CsLaPbF6 (P321)

This crystal was built from CsLaPbF6 (P3; itself a constructed crystal) by rearranging the Cs and Pb atoms into a pattern of space group P3.

We optimised the atoms and lattice with plane-wave HSE06 in VASP, keeping the symmetry. For comparison we relaxed it with r2SCAN (VASP) and the machine-learned potential PET-MAD-S 1.6.

Computing times, on virtual CPUs of a shared Intel Xeon server
Method | k-points | One run
HSE06 (VASP) | 3×3×2 | 21 min on 16 CPUs
r2SCAN (VASP) | 4×4×3 | 4.3 min on 8 CPUs
TASK (VASP) | 4×4×3 | 14 min on 4 CPUs
CAM-B3LYP (VASP) | 2×2×2 | 3.8 min on 12 CPUs
HSE06+BSE (VASP) | 4×4×3 | 28 min on 16 CPUs
PET-MAD-S 1.6 | n/a | under 1 s on 1 CPU
One run is the wall time to compute the 18-atom cell from scratch, at fixed geometry with those k-points, plus any analysis of its bands, orbitals and charges, which differs between methods. Semilocal runs correct the energies, forces and stresses of HSE06 (VASP) for a coarse k-mesh, and a single run's time leaves them out. The time of a method with +BSE in its name includes its semilocal bands and screening, but not the run whose gap it borrows.

Spin-orbit coupling is left out of the properties listed below, though the crystal holds Pb. The HSE06 k-mesh is coarse, which can put its gap about 0.05 eV off.

Trigonal, P321 (No. 150), with a = 6.872 Å, c = 7.750 Å
F 6g (0.0558, 0.3906, 0.229), 3e (0, 0.7608, 0), 3f (0, 0.7834, 1/2)
Cs 2d (2/3, 1/3, 0.451)
Pb 2d (1/3, 2/3, 0.052)
La 2c (0, 0, 0.251)

At 0 K, PET-MAD-S 1.6 finds no imaginary vibration in a supercell of 72 atoms. In HSE06 another ordering, of space group P3, lies 5 meV/atom lower.

Property | Method and value
Band gap (eV) | HSE06 gives 6.32, r2SCAN gives 5.36
Formation energy (eV/atom) | HSE06 gives −3.351, r2SCAN gives −3.515, PET-MAD-S 1.6 gives −3.514
Volume per atom (Å³) | HSE06 gives 17.61, r2SCAN gives 17.22, PET-MAD-S 1.6 gives 17.31
Bulk modulus (GPa) | PET-MAD-S 1.6 gives 50

In HSE06 the gap is nearly direct in this ordered cell; the valence edge is mainly F p and Pb s. CAM-B3LYP typically makes a semiconductor's gap 2.5 eV too wide. The hybrid CAM-B3LYP in the program VASP disagrees on the band gap, giving 9.33 eV. PBEsol+D3 in the program GPAW has no result, as it didn't converge within the allowed steps.